Relaxed structures from a DFT study of Cd on Sn's site in free-standing monolayer 1T-SnS2

They can include metastable forms and reference structures, such as a clean host or a free molecule. Learned potentials proposed many of the starting structures, and made any amorphous part.

A slab (CdS72Sn35, charge +2), relaxed in HSE06:
108
Lattice="21.9573 0 0 -10.9787 19.0156 0 0 0 19" pbc="T T F"
S 2.129 1.242 7.601
S 10.883 16.186 7.853
S 5.743 1.149 8.003
Cd -10.534 18.528 8.043
S 3.743 4.345 8.054
S -0.18 4.349 8.218
S 9.244 1.05 8.339
S 7.393 4.266 8.251
S 5.497 7.412 8.327
S 1.821 7.473 8.299
S 9.055 13.528 8.325
S 12.853 13.561 8.322
S -7.517 16.914 8.274
S -3.666 16.885 8.335
S 12.886 1.048 8.446
S 11.024 4.213 8.388
S 14.667 4.218 8.448
S 18.274 4.287 8.44
S 9.164 7.364 8.375
S 12.827 7.355 8.422
S 16.451 7.417 8.439
S -1.885 7.458 8.415
S 10.975 10.443 8.369
S 7.287 10.496 8.404
S 14.648 10.525 8.422
S -3.684 10.605 8.445
S -0.018 10.616 8.422
S 3.66 10.594 8.412
S 5.486 13.735 8.444
S -5.521 13.751 8.405
S -1.836 13.755 8.436
S 0.035 16.908 8.441
S 7.355 16.972 8.434
S 16.561 1.071 8.46
S 1.837 13.764 8.459
S 3.715 16.92 8.491
S 20.466 1.049 8.725
Sn 3.852 0.156 9.145
Sn 1.833 3.218 9.189
Sn 5.519 3.213 9.556
Sn 0.03 6.445 9.746
Sn 3.65 6.355 9.698
Sn 9.168 15.669 9.663
Sn 12.61 15.676 9.691
Sn -3.597 19.011 9.715
Sn 9.163 3.162 9.781
Sn 7.315 6.322 9.781
Sn 1.834 9.56 9.836
Sn 10.958 12.513 9.777
Sn -5.533 15.865 9.802
Sn 11.019 -0.001 9.87
Sn 18.332 0.016 9.896
Sn 12.812 3.159 9.883
Sn 16.443 3.181 9.918
Sn 10.977 6.31 9.858
Sn 14.63 6.336 9.904
Sn -3.713 6.469 9.907
Sn 9.124 9.435 9.856
Sn 5.475 9.477 9.85
Sn 12.813 9.455 9.876
Sn 16.442 9.548 9.899
Sn -1.838 9.581 9.882
Sn 7.299 12.589 9.875
Sn -3.681 12.722 9.884
Sn -0.002 12.713 9.901
Sn 3.662 12.687 9.898
Sn 14.609 12.65 9.867
Sn 5.517 15.816 9.921
Sn -1.834 15.859 9.862
Sn 1.844 15.85 9.927
Sn 3.701 19.011 9.929
Sn -1.945 3.548 9.985
S -0.414 1.693 10.403
S 3.409 1.986 10.769
S -10.239 17.923 10.79
S 1.789 5.094 10.999
S -5.644 18.105 10.992
S 7.209 2.111 11.12
S 5.409 5.179 11.133
S 10.938 14.551 11.199
S -7.441 14.906 11.204
S 10.95 2.106 11.301
S 18.352 2.137 11.332
S 9.107 5.232 11.259
S 12.806 5.252 11.336
S 3.625 8.379 11.252
S 7.28 8.363 11.294
S 10.964 8.395 11.314
S 0.027 8.468 11.28
S 9.137 11.517 11.3
S 1.83 11.63 11.337
S 5.476 11.577 11.334
S 12.792 11.553 11.302
S -5.522 11.68 11.341
S -1.845 11.667 11.347
S 7.384 14.773 11.273
S -3.721 14.863 11.301
S 9.739 17.588 11.261
S -1.866 17.989 11.275
S 14.658 2.103 11.364
S 16.5 5.291 11.358
S -1.786 5.488 11.399
S 14.643 8.43 11.353
S -3.671 8.53 11.362
S -0.02 14.82 11.352
S 3.683 14.797 11.373
S 1.862 17.969 11.366
S 5.628 17.962 11.382

A slab (CdS72Sn35), relaxed in HSE06:
108
Lattice="21.9573 0 0 -10.9787 19.0156 0 0 0 19" pbc="T T F"
S 2.025 1.146 7.769
S 19.933 1.146 7.765
S 5.678 1.118 7.926
S 16.279 1.116 7.924
S 0.001 4.314 7.867
S 3.708 4.28 7.996
S 18.251 4.279 7.991
S -1.842 7.461 8.034
S 1.843 7.461 8.036
S 10.977 16.605 8.022
S 9.182 1.054 8.125
S 12.775 1.053 8.124
S 10.978 4.229 8.12
S 7.353 4.253 8.083
S 14.603 4.253 8.079
S 5.505 7.422 8.1
S 9.15 7.39 8.132
S 12.805 7.39 8.13
S 16.452 7.422 8.096
S 10.977 10.509 8.14
S -3.673 10.608 8.136
S 0.001 10.617 8.12
S 3.673 10.608 8.14
S 7.311 10.559 8.159
S 14.645 10.56 8.155
S 9.122 13.675 8.183
S 12.832 13.677 8.181
S -5.514 13.759 8.187
S -1.838 13.756 8.168
S 1.84 13.756 8.171
S 5.513 13.758 8.192
S -7.442 16.893 8.198
S -3.678 16.897 8.153
S 0.001 16.907 8.172
S 3.68 16.896 8.156
S 7.442 16.892 8.202
Cd 0 0.024 8.893
Sn 3.8 0.152 9.159
Sn 18.158 0.152 9.157
Sn -1.791 3.165 9.314
Sn 1.791 3.165 9.317
Sn 0 6.349 9.428
Sn 5.493 3.213 9.475
Sn 16.464 3.213 9.47
Sn -3.647 6.354 9.485
Sn 3.646 6.354 9.489
Sn -1.829 9.527 9.547
Sn 7.346 0.008 9.555
Sn 10.979 0.008 9.605
Sn 14.611 0.008 9.555
Sn 9.152 3.176 9.566
Sn 12.806 3.176 9.564
Sn 7.31 6.34 9.566
Sn 10.979 6.331 9.587
Sn 14.647 6.34 9.562
Sn -5.486 9.511 9.581
Sn 1.828 9.527 9.55
Sn 5.485 9.511 9.586
Sn 9.132 9.473 9.605
Sn 12.825 9.474 9.602
Sn 10.978 12.572 9.59
Sn -3.672 12.697 9.618
Sn 0 12.693 9.612
Sn 3.671 12.697 9.623
Sn 7.336 12.661 9.645
Sn 14.62 12.662 9.64
Sn -5.533 15.866 9.628
Sn -1.84 15.853 9.617
Sn 1.841 15.852 9.619
Sn 5.533 15.865 9.634
Sn 9.285 15.771 9.673
Sn 12.672 15.774 9.67
S -0.001 2.116 10.674
S 3.619 2.045 10.804
S 18.338 2.046 10.8
S -1.821 5.255 10.852
S 1.819 5.255 10.854
S -5.599 18.061 10.915
S 5.601 18.063 10.915
S 7.284 2.128 10.972
S 10.979 2.126 11.034
S 14.675 2.129 10.97
S 5.456 5.261 10.973
S 9.137 5.27 11.024
S 12.821 5.27 11.022
S 16.501 5.261 10.968
S -3.647 8.44 10.99
S -0.001 8.43 10.957
S 3.645 8.44 10.994
S 7.295 8.413 11.044
S 10.979 8.416 11.047
S 14.663 8.413 11.04
S -1.832 11.622 11.043
S 1.83 11.622 11.045
S 9.137 11.533 11.074
S 12.821 11.534 11.071
S -5.49 11.621 11.064
S 5.489 11.62 11.069
S 10.979 14.508 11.127
S -7.363 14.826 11.08
S -3.681 14.821 11.071
S -0.001 14.806 11.068
S 3.68 14.821 11.076
S 7.363 14.824 11.084
S -1.849 17.979 11.053
S 1.849 17.979 11.054
S -9.93 17.712 11.235
S 9.933 17.718 11.227

A slab (CdS72Sn35), relaxed in HSE06:
108
Lattice="21.9573 0 0 -10.9787 19.0156 0 0 0 19" pbc="T T F"
S 3.775 0.893 7.649
S 5.714 1.435 7.927
S 9.164 1.106 8.156
S 12.817 1.078 8.221
S -5.498 13.637 8.241
S -1.849 13.709 8.209
S 1.819 13.727 8.225
S -3.702 16.881 8.16
S -0.01 16.91 8.179
S 3.651 16.902 8.22
S 16.473 1.064 8.28
S 20.085 1.093 8.294
S 14.661 4.232 8.295
S 18.319 4.241 8.309
S 10.999 4.259 8.269
S 7.352 4.352 8.273
S -1.822 7.391 8.289
S 1.829 7.419 8.332
S 5.5 7.425 8.325
S 9.166 7.426 8.332
S 12.817 7.392 8.329
S 16.473 7.382 8.31
S -3.664 10.525 8.271
S 10.979 10.537 8.349
S 14.634 10.522 8.327
S -0.006 10.56 8.265
S 3.656 10.566 8.284
S 7.328 10.556 8.318
S 12.789 13.622 8.331
S 5.482 13.722 8.258
S 9.149 13.697 8.331
S -7.376 16.689 8.278
S 10.984 16.782 8.313
S 7.308 16.885 8.257
S 0.095 4.231 8.358
S 3.575 4.299 8.375
Sn 10.997 0.006 9.631
Sn -5.509 15.737 9.644
Sn -1.833 15.837 9.609
Sn -3.592 19.001 9.559
Sn 20.151 3.12 9.743
Sn 9.169 3.206 9.678
Sn 12.828 3.169 9.716
Sn 5.51 3.282 9.709
Sn -1.837 9.513 9.726
Sn 1.823 9.548 9.744
Sn -3.663 12.644 9.694
Sn -0.006 12.689 9.678
Sn 3.657 12.699 9.702
Sn 7.31 12.684 9.746
Sn 1.83 15.853 9.652
Sn 5.492 15.854 9.696
Sn 3.664 19.012 9.685
Sn 7.34 18.998 9.736
Sn 16.494 3.15 9.751
Sn 10.995 6.344 9.774
Sn 14.651 6.321 9.769
Sn 18.302 6.319 9.758
Sn -0.026 6.387 9.768
Sn 3.683 6.433 9.789
Sn 7.354 6.389 9.784
Sn 5.495 9.549 9.759
Sn 9.159 9.514 9.799
Sn 12.811 9.487 9.802
Sn 16.469 9.479 9.762
Sn 10.959 12.643 9.807
Sn 14.623 12.625 9.779
Sn 12.737 15.743 9.756
Sn 9.136 15.851 9.758
Sn -7.406 18.773 9.827
Cd 10.804 18.9 9.901
Sn 1.827 3.422 10.027
S 7.319 2.084 11.049
S -5.429 18.011 11.015
S 3.69 2.054 11.054
S 10.958 2.091 11.116
S -3.656 14.81 11.099
S -0.025 14.816 11.097
S 3.629 14.806 11.134
S -1.849 17.964 11.054
S 1.79 17.96 11.106
S 5.427 17.955 11.148
S 14.622 2.097 11.168
S 18.3 2.109 11.215
S 0.088 2.164 11.183
S -1.812 5.28 11.195
S 5.502 5.298 11.225
S 9.162 5.263 11.207
S 12.811 5.254 11.204
S 16.475 5.264 11.212
S -3.642 8.444 11.197
S 14.654 8.423 11.232
S -0.011 8.498 11.203
S 3.666 8.516 11.225
S 7.31 8.464 11.239
S -5.462 11.601 11.194
S -1.83 11.645 11.153
S 5.464 11.64 11.193
S 9.124 11.601 11.246
S 1.813 11.661 11.163
S -7.289 14.74 11.195
S 7.272 14.757 11.179
S -9.121 17.88 11.217
S 10.982 8.427 11.25
S 12.813 11.58 11.256
S 10.957 14.736 11.26
S 8.932 17.832 11.295
S 1.857 5.469 11.351

A slab (CdS72Sn35, net moment 2 μB), relaxed in HSE06:
108
Lattice="21.9573 0 0 -10.9787 19.0156 0 0 0 19" pbc="T T F"
S 1.885 1.088 8.036
S 5.499 1.06 8.046
S 20.07 1.089 8.04
S -0.001 4.237 8.038
S 3.668 4.232 8.046
S -1.834 7.399 8.046
S 1.833 7.399 8.045
S 0 10.565 8.046
S 3.662 10.564 8.05
S -5.488 13.728 8.047
S -1.829 13.733 8.046
S 1.83 13.734 8.047
S 5.489 13.729 8.048
S 10.978 16.837 8.04
S -7.31 16.897 8.038
S -3.654 16.904 8.045
S 3.656 16.905 8.049
S 7.31 16.898 8.042
S 9.153 1.06 8.053
S 12.807 1.06 8.055
S 16.459 1.06 8.052
S 7.321 4.227 8.059
S 10.98 4.228 8.062
S 14.637 4.227 8.062
S 18.289 4.232 8.05
S 5.494 7.397 8.053
S 9.151 7.395 8.062
S 12.807 7.395 8.063
S 16.464 7.396 8.055
S -3.662 10.563 8.05
S 7.321 10.561 8.055
S 10.979 10.563 8.062
S 14.637 10.56 8.055
S 9.148 13.724 8.051
S 12.81 13.723 8.05
S 0.001 16.905 8.05
Cd 0 0 9.49
Sn 3.667 0 9.493
Sn 7.324 0 9.499
Sn 10.979 0 9.504
Sn 14.634 0 9.503
Sn 18.29 0.001 9.499
Sn -1.833 3.176 9.496
Sn 1.833 3.175 9.492
Sn 5.489 3.169 9.507
Sn 9.149 3.17 9.51
Sn 12.808 3.17 9.512
Sn 16.469 3.169 9.512
Sn -3.662 6.343 9.501
Sn 0 6.338 9.488
Sn 3.662 6.343 9.499
Sn 7.32 6.338 9.51
Sn 10.979 6.339 9.515
Sn 14.637 6.339 9.512
Sn -5.489 9.508 9.504
Sn -1.829 9.509 9.497
Sn 1.829 9.509 9.496
Sn 5.49 9.508 9.503
Sn 9.15 9.507 9.512
Sn 12.808 9.508 9.512
Sn -7.316 12.673 9.502
Sn -3.659 12.678 9.497
Sn 0 12.677 9.496
Sn 3.659 12.677 9.498
Sn 7.317 12.673 9.502
Sn 10.979 12.678 9.512
Sn -9.146 15.84 9.496
Sn -5.49 15.847 9.489
Sn -1.829 15.846 9.496
Sn 1.83 15.846 9.498
Sn 5.49 15.847 9.493
Sn 9.145 15.841 9.499
S 0.001 2.173 10.947
S -1.83 5.289 10.948
S 1.831 5.288 10.946
S 0 8.45 10.944
S -1.829 11.621 10.947
S 1.829 11.621 10.947
S -7.313 14.787 10.948
S -3.661 14.791 10.944
S 0 14.79 10.947
S 3.66 14.79 10.946
S -9.096 17.93 10.947
S -5.483 17.957 10.946
S 3.666 2.117 10.951
S 7.321 2.111 10.954
S 10.978 2.111 10.958
S 14.636 2.111 10.959
S 18.292 2.117 10.956
S 5.488 5.285 10.954
S 9.148 5.282 10.962
S 12.809 5.282 10.964
S 16.469 5.286 10.958
S -3.658 8.453 10.952
S 3.658 8.453 10.951
S 7.317 8.452 10.958
S 10.979 8.452 10.964
S 14.641 8.453 10.959
S -5.487 11.621 10.952
S 5.487 11.62 10.953
S 9.146 11.62 10.958
S 12.812 11.62 10.958
S 7.314 14.786 10.951
S 10.979 14.782 10.956
S 9.098 17.931 10.95
S -1.829 17.958 10.951
S 1.828 17.957 10.953
S 5.484 17.957 10.951

A slab (CdS72Sn35, charge -1, net moment 1 μB), relaxed in r2SCAN+rVV10:
108
Lattice="21.931 0 0 -10.9655 18.9928 0 0 0 19" pbc="T T F"
S 10.948 16.781 7.944
S -7.302 16.892 7.945
S 1.886 1.127 8.015
S 5.501 1.072 8.006
S 9.15 1.061 8.013
S 12.805 1.058 8.037
S 7.309 4.222 8.032
S 10.976 4.216 8.036
S -1.827 7.385 8.046
S 1.822 7.392 8.035
S 5.481 7.384 8.029
S 9.14 7.375 8.025
S 12.803 7.369 8.031
S 16.458 7.369 8.043
S -3.653 10.543 8.006
S 7.304 10.536 8.009
S 10.965 10.533 8.004
S 14.629 10.527 8
S -0.001 10.551 8.012
S 3.652 10.55 8.011
S -5.477 13.706 7.967
S -1.823 13.717 7.989
S 1.826 13.719 8.003
S 5.473 13.715 8.001
S 9.118 13.688 7.993
S 12.802 13.676 7.965
S -3.644 16.89 7.978
S 0.006 16.888 8.005
S 3.652 16.889 8.022
S 7.286 16.897 8.01
S 16.461 1.061 8.077
S 20.052 1.103 8.082
S -0.011 4.24 8.071
S 3.645 4.234 8.058
S 14.642 4.209 8.066
S 18.294 4.208 8.102
Sn 3.628 0.013 9.44
Sn -3.662 12.667 9.449
Sn 14.612 12.664 9.439
Sn -5.504 15.837 9.414
Sn 12.758 15.842 9.384
Sn 9.164 15.851 9.441
Cd 0 0 9.512
Sn 7.302 0.004 9.461
Sn 10.966 0 9.482
Sn 1.802 3.142 9.549
Sn 5.466 3.165 9.5
Sn 9.135 3.165 9.491
Sn 12.802 3.162 9.512
Sn -3.645 6.329 9.529
Sn 0.005 6.324 9.522
Sn 3.652 6.33 9.505
Sn 7.307 6.329 9.494
Sn 10.968 6.328 9.497
Sn 14.628 6.325 9.514
Sn -5.482 9.496 9.48
Sn -1.827 9.497 9.485
Sn 1.829 9.497 9.484
Sn 5.483 9.496 9.481
Sn 9.138 9.496 9.478
Sn 12.793 9.495 9.476
Sn -0.001 12.665 9.465
Sn 3.659 12.664 9.469
Sn 7.315 12.662 9.463
Sn 10.961 12.669 9.451
Sn -1.835 15.83 9.452
Sn 1.832 15.828 9.473
Sn 5.5 15.827 9.476
Sn 3.665 18.988 9.509
Sn -1.791 3.151 9.605
Sn 16.471 3.156 9.56
Sn 7.34 18.98 9.551
S 7.317 2.104 10.948
S 10.968 8.441 10.949
S -5.489 11.621 10.92
S -1.835 11.623 10.93
S 1.826 11.618 10.937
S 5.484 11.608 10.935
S 9.143 11.598 10.932
S 12.795 11.604 10.921
S 10.979 14.748 10.913
S -7.323 14.779 10.875
S -3.671 14.78 10.901
S -0.009 14.775 10.927
S 3.653 14.768 10.936
S 7.317 14.753 10.92
S -9.075 17.884 10.919
S -5.488 17.929 10.901
S -1.836 17.933 10.929
S 3.685 2.098 10.976
S 10.96 2.104 10.959
S 14.607 2.103 10.992
S 18.263 2.104 11.04
S -1.837 5.324 11.011
S 1.851 5.312 10.984
S 5.496 5.282 10.968
S 9.141 5.274 10.96
S 12.789 5.277 10.973
S 16.442 5.289 11.001
S 7.315 8.444 10.95
S -3.662 8.469 10.963
S 0.001 8.465 10.961
S 3.663 8.46 10.955
S 14.62 8.45 10.954
S 1.814 17.93 10.953
S 5.458 17.919 10.973
S 9.07 17.86 10.986
S 0.018 2.224 11.056

A slab (CdS72Sn35, charge -1, net moment 1 μB), relaxed in HSE06:
108
Lattice="21.9573 0 0 -10.9787 19.0156 0 0 0 19" pbc="T T F"
S 10.979 16.765 7.931
S 7.311 10.54 8.042
S 10.98 10.538 8.04
S 14.648 10.539 8.042
S -3.655 10.561 8.047
S 3.658 10.562 8.047
S -5.478 13.724 8.016
S -1.824 13.735 8.033
S 1.828 13.736 8.035
S 5.481 13.726 8.02
S 9.129 13.679 8.001
S 12.829 13.679 7.999
S -7.295 16.915 7.994
S -3.649 16.91 8.03
S 0.002 16.91 8.041
S 3.653 16.91 8.035
S 7.297 16.916 7.999
S 1.883 1.122 8.077
S 5.495 1.071 8.065
S 9.152 1.062 8.056
S 12.81 1.062 8.059
S 16.463 1.071 8.071
S 20.073 1.123 8.08
S 3.641 4.227 8.113
S 7.311 4.224 8.079
S 10.98 4.222 8.071
S 14.65 4.224 8.083
S 18.317 4.227 8.118
S 0 4.251 8.107
S -1.826 7.403 8.077
S 1.827 7.403 8.076
S 5.484 7.387 8.071
S 9.146 7.382 8.065
S 12.814 7.381 8.066
S 16.475 7.386 8.074
S 0.001 10.568 8.05
Sn 9.185 15.856 9.396
Sn 12.774 15.857 9.395
Cd 0.001 0.001 9.498
Sn 3.64 0 9.498
Sn 7.313 0.001 9.498
Sn 10.98 0.001 9.501
Sn 14.647 0.001 9.504
Sn 18.32 0.002 9.504
Sn 5.47 3.167 9.541
Sn 9.144 3.168 9.519
Sn 12.816 3.168 9.521
Sn 16.49 3.167 9.546
Sn -3.652 6.341 9.538
Sn 0.001 6.338 9.543
Sn 3.654 6.341 9.535
Sn 7.315 6.335 9.524
Sn 10.98 6.335 9.518
Sn 14.645 6.335 9.526
Sn -5.488 9.509 9.504
Sn -1.829 9.512 9.507
Sn 1.832 9.512 9.506
Sn 5.49 9.509 9.504
Sn 9.149 9.505 9.501
Sn 12.81 9.505 9.501
Sn -3.664 12.683 9.48
Sn 0.001 12.682 9.488
Sn 3.666 12.683 9.482
Sn 7.327 12.676 9.471
Sn 10.98 12.678 9.463
Sn 14.633 12.676 9.469
Sn -1.835 15.849 9.482
Sn 1.837 15.849 9.485
Sn -5.509 15.851 9.456
Sn 5.511 15.851 9.462
Sn -1.794 3.159 9.608
Sn 1.796 3.16 9.604
S -5.494 11.632 10.933
S -1.832 11.637 10.94
S 1.834 11.636 10.941
S 5.497 11.631 10.935
S 9.154 11.614 10.931
S 12.807 11.615 10.93
S -7.337 14.792 10.886
S -3.669 14.795 10.92
S 0.001 14.796 10.933
S 3.671 14.795 10.925
S 7.341 14.792 10.89
S 10.98 14.767 10.896
S -9.093 17.896 10.921
S -5.482 17.947 10.931
S 5.486 17.947 10.937
S 9.098 17.896 10.925
S -1.829 17.956 10.943
S 1.829 17.956 10.946
S 3.683 2.101 11.002
S 7.328 2.107 10.967
S 10.979 2.107 10.961
S 14.63 2.108 10.972
S 18.276 2.102 11.009
S -1.848 5.337 11.005
S 1.851 5.336 11.003
S 5.501 5.291 10.985
S 9.153 5.28 10.97
S 12.805 5.281 10.972
S 16.459 5.292 10.989
S 10.98 8.449 10.957
S -3.667 8.478 10.966
S 0.001 8.479 10.967
S 3.67 8.477 10.965
S 7.323 8.455 10.96
S 14.636 8.456 10.961
S 0.003 2.25 11.069

A slab (CdS72Sn35, charge -2), relaxed in r2SCAN+rVV10:
108
Lattice="21.931 0 0 -10.9655 18.9928 0 0 0 19" pbc="T T F"
S 1.938 1.117 7.999
S 9.145 1.057 8.046
S 12.782 1.057 8.04
S 16.422 1.054 8.044
S 19.996 1.117 7.991
S 0.002 4.243 8.003
S 14.617 4.222 8.048
S 18.263 4.243 8.043
S -1.829 7.401 8.018
S 1.831 7.4 8.02
S 5.49 7.392 8.044
S 16.441 7.394 8.039
S 7.309 10.542 8.045
S 14.622 10.544 8.046
S -3.655 10.554 8.028
S 0 10.558 8.022
S 3.655 10.552 8.028
S -5.472 13.709 8.029
S -1.824 13.715 8.027
S 1.822 13.714 8.024
S 5.472 13.707 8.022
S 10.967 16.755 7.999
S -7.29 16.871 8.014
S -3.643 16.876 8.029
S -0.002 16.881 8.03
S 3.642 16.875 8.02
S 7.292 16.869 8.004
S 5.508 1.054 8.056
S 3.669 4.242 8.052
S 7.313 4.222 8.057
S 10.964 4.221 8.053
S 9.138 7.386 8.056
S 12.791 7.387 8.053
S 10.965 10.548 8.057
S 9.126 13.694 8.053
S 12.807 13.695 8.056
Cd 0 -0.001 9.503
Sn 3.593 0 9.505
Sn 7.297 0 9.506
Sn 10.966 0 9.502
Sn 14.634 0 9.495
Sn 18.338 0 9.494
Sn -1.797 3.112 9.493
Sn 1.797 3.112 9.5
Sn 5.459 3.151 9.52
Sn 9.131 3.162 9.518
Sn 12.8 3.162 9.512
Sn 16.472 3.151 9.509
Sn -3.648 6.319 9.494
Sn 0 6.303 9.48
Sn 3.649 6.319 9.5
Sn 7.304 6.326 9.519
Sn 10.965 6.33 9.518
Sn 14.627 6.326 9.512
Sn -5.483 9.496 9.501
Sn -1.827 9.488 9.486
Sn 1.827 9.488 9.487
Sn 5.483 9.496 9.503
Sn 9.139 9.504 9.519
Sn 12.792 9.504 9.518
Sn -7.317 12.673 9.506
Sn -3.661 12.666 9.492
Sn 0 12.662 9.489
Sn 3.662 12.666 9.488
Sn 7.317 12.673 9.502
Sn 10.966 12.689 9.521
Sn -5.507 15.841 9.492
Sn -1.835 15.83 9.493
Sn 1.835 15.83 9.488
Sn 5.507 15.841 9.482
Sn -9.169 15.88 9.505
Sn 9.169 15.88 9.5
S -1.841 5.296 10.943
S 1.839 5.298 10.948
S 0 8.442 10.946
S 3.654 14.771 10.948
S 7.297 14.75 10.95
S 5.458 17.939 10.944
S 3.673 2.122 10.997
S 7.323 2.116 10.983
S 10.968 2.111 10.976
S 14.61 2.115 10.973
S 18.257 2.121 10.985
S -0.002 2.238 11.001
S 5.492 5.284 10.981
S 9.143 5.278 10.983
S 12.791 5.277 10.979
S 16.439 5.282 10.973
S -3.657 8.447 10.957
S 3.657 8.449 10.96
S 7.31 8.441 10.979
S 10.966 8.435 10.983
S 14.621 8.439 10.975
S -5.476 11.598 10.964
S -1.826 11.605 10.952
S 1.828 11.606 10.951
S 5.476 11.601 10.961
S 9.136 11.594 10.982
S 12.794 11.593 10.983
S -7.299 14.749 10.956
S -3.653 14.77 10.955
S 0.002 14.771 10.953
S 10.964 14.751 10.997
S -9.029 17.874 11.009
S -5.457 17.938 10.957
S -1.817 17.936 10.964
S 1.822 17.936 10.958
S 9.026 17.875 11.002

A slab (CdS72Sn35, charge -2), relaxed in HSE06:
108
Lattice="21.9573 0 0 -10.9787 19.0156 0 0 0 19" pbc="T T F"
S 1.95 1.126 8.009
S 20.005 1.127 8.014
S -0.001 4.248 8.022
S -1.833 7.406 8.033
S 1.832 7.406 8.031
S -3.661 10.562 8.031
S 0 10.567 8.022
S 3.661 10.563 8.031
S -5.48 13.724 8.026
S -1.826 13.731 8.02
S 1.826 13.732 8.021
S 5.48 13.725 8.029
S 10.978 16.763 8.008
S -7.298 16.891 8.015
S -3.646 16.899 8.026
S 0.001 16.905 8.031
S 3.648 16.9 8.032
S 7.298 16.892 8.021
S 5.518 1.059 8.064
S 9.159 1.061 8.056
S 12.8 1.062 8.06
S 16.44 1.059 8.072
S 3.675 4.248 8.066
S 7.323 4.227 8.072
S 10.98 4.227 8.075
S 14.635 4.227 8.078
S 18.281 4.248 8.072
S 5.498 7.399 8.056
S 9.151 7.393 8.073
S 12.808 7.393 8.075
S 16.46 7.399 8.06
S 7.319 10.554 8.055
S 10.979 10.559 8.071
S 14.639 10.553 8.055
S 9.137 13.709 8.064
S 12.821 13.708 8.063
Cd 0.001 -0.001 9.497
Sn 3.604 -0.001 9.497
Sn 7.309 -0.001 9.495
Sn 10.979 0 9.497
Sn 14.65 0 9.502
Sn 18.355 0 9.504
Sn -1.801 3.119 9.506
Sn 1.801 3.12 9.501
Sn 5.467 3.156 9.518
Sn 9.143 3.166 9.519
Sn 12.815 3.166 9.523
Sn 16.491 3.156 9.526
Sn -3.654 6.328 9.503
Sn 0 6.311 9.48
Sn 3.654 6.328 9.498
Sn 7.313 6.334 9.518
Sn 10.979 6.338 9.524
Sn 14.644 6.334 9.523
Sn -5.489 9.507 9.497
Sn -1.829 9.5 9.475
Sn 1.829 9.5 9.474
Sn 5.489 9.508 9.495
Sn 9.15 9.515 9.517
Sn 12.808 9.515 9.519
Sn -7.324 12.687 9.494
Sn -3.665 12.681 9.472
Sn 0 12.677 9.467
Sn 3.665 12.681 9.474
Sn 7.325 12.687 9.495
Sn 10.979 12.704 9.516
Sn -1.836 15.849 9.472
Sn 1.837 15.849 9.475
Sn -9.176 15.895 9.496
Sn -5.511 15.859 9.473
Sn 5.512 15.859 9.479
Sn 9.177 15.895 9.499
S -1.841 5.309 10.936
S 1.843 5.308 10.932
S -3.659 8.463 10.939
S 0 8.457 10.923
S 3.66 8.462 10.937
S -5.48 11.616 10.935
S -1.828 11.622 10.918
S 1.828 11.622 10.918
S 5.48 11.615 10.936
S -7.301 14.766 10.927
S -3.655 14.787 10.918
S -0.001 14.787 10.918
S 3.654 14.786 10.922
S 7.303 14.765 10.93
S -5.46 17.956 10.927
S -1.821 17.953 10.936
S 1.82 17.953 10.939
S 5.46 17.955 10.935
S 3.681 2.124 10.978
S 7.332 2.115 10.964
S 10.978 2.11 10.963
S 14.624 2.116 10.97
S 18.277 2.125 10.986
S 0.002 2.251 10.992
S 5.499 5.291 10.965
S 9.152 5.284 10.971
S 12.804 5.285 10.974
S 16.458 5.292 10.971
S 10.978 8.448 10.97
S 7.318 8.453 10.96
S 14.64 8.454 10.963
S 9.146 11.608 10.962
S 12.812 11.609 10.962
S 10.979 14.765 10.976
S -9.027 17.888 10.987
S 9.03 17.889 10.991
